Relaxed crystal structures

Ba2NiIrI (P-6m2), relaxed in r2SCAN+rVV10:
{"group": "P-6m2", "cell": {"a": 4.288, "c": 9.463}, "sites": [["Ba", "2g", 0, 0, 0.2186], ["Ni", "1c", "1/3", "2/3", 0], ["Ir", "1e", "2/3", "1/3", 0], ["I", "1d", "1/3", "2/3", 0.5]]}

Ba2IrPdI (P-6m2), relaxed in r2SCAN+rVV10:
{"group": "P-6m2", "cell": {"a": 4.487, "c": 9.223}, "sites": [["Ba", "2g", 0, 0, 0.2194], ["Pd", "1c", "1/3", "2/3", 0], ["Ir", "1e", "2/3", "1/3", 0], ["I", "1d", "1/3", "2/3", 0.5]]}

Ba2RhPdI (P-6m2), relaxed in r2SCAN+rVV10:
{"group": "P-6m2", "cell": {"a": 4.495, "c": 9.225}, "sites": [["Ba", "2g", 0, 0, 0.2192], ["Pd", "1c", "1/3", "2/3", 0], ["Rh", "1e", "2/3", "1/3", 0], ["I", "1d", "1/3", "2/3", 0.5]]}

Ba2NiIrBr (P-6m2), relaxed in r2SCAN+rVV10:
{"group": "P-6m2", "cell": {"a": 4.256, "c": 9.021}, "sites": [["Ba", "2g", 0, 0, 0.2306], ["Ni", "1c", "1/3", "2/3", 0], ["Ir", "1e", "2/3", "1/3", 0], ["Br", "1d", "1/3", "2/3", 0.5]]}

Ba2IrPtBr (P-6m2), relaxed in r2SCAN+rVV10:
{"group": "P-6m2", "cell": {"a": 4.444, "c": 8.841}, "sites": [["Ba", "2g", 0, 0, 0.2327], ["Pt", "1c", "1/3", "2/3", 0], ["Ir", "1e", "2/3", "1/3", 0], ["Br", "1d", "1/3", "2/3", 0.5]]}

Ba2NiRhBr (P-6m2), relaxed in r2SCAN+rVV10:
{"group": "P-6m2", "cell": {"a": 4.27, "c": 9.001}, "sites": [["Ba", "2g", 0, 0, 0.2303], ["Ni", "1c", "1/3", "2/3", 0], ["Rh", "1e", "2/3", "1/3", 0], ["Br", "1d", "1/3", "2/3", 0.5]]}

BaIrF (R-3m), relaxed in r2SCAN+rVV10:
{"group": "R-3m", "cell": {"a": 4.224, "c": 26.209}, "sites": [["Ba", "6c", 0, 0, 0.4045], ["Ir", "6c", 0, 0, 0.1657], ["F", "6c", 0, 0, 0.3009]]}

Ba2Ni2S (R-3m), relaxed in r2SCAN+rVV10:
{"group": "R-3m", "cell": {"a": 4.155, "c": 25.486}, "sites": [["Ba", "6c", 0, 0, 0.4108], ["Ni", "6c", 0, 0, 0.167], ["S", "3a", 0, 0, 0]]}

Ba2NiRhF (R3m), relaxed in r2SCAN+rVV10:
{"group": "R3m", "cell": {"a": 4.213, "c": 24.66}, "sites": [["Ba", "3a", 0, 0, 0.412], ["Ba", "3a", 0, 0, 0.5841], ["Ni", "3a", 0, 0, 0.1597], ["Rh", "3a", 0, 0, 0.8267], ["F", "3a", 0, 0, 0.3035]]}

Ba2IrPtBr (P-6m2), relaxed in LDA:
{"group": "P-6m2", "cell": {"a": 4.385, "c": 8.656}, "sites": [["Ba", "2g", 0, 0, 0.2344], ["Pt", "1c", "1/3", "2/3", 0], ["Ir", "1e", "2/3", "1/3", 0], ["Br", "1d", "1/3", "2/3", 0.5]]}

BaIr2P2 (I4/mmm), relaxed in LDA:
{"group": "I4/mmm", "cell": {"a": 3.913, "c": 12.424}, "sites": [["Ba", "2a", 0, 0, 0], ["Ir", "4d", 0, 0.5, 0.25], ["P", "4e", 0, 0, 0.3534]]}
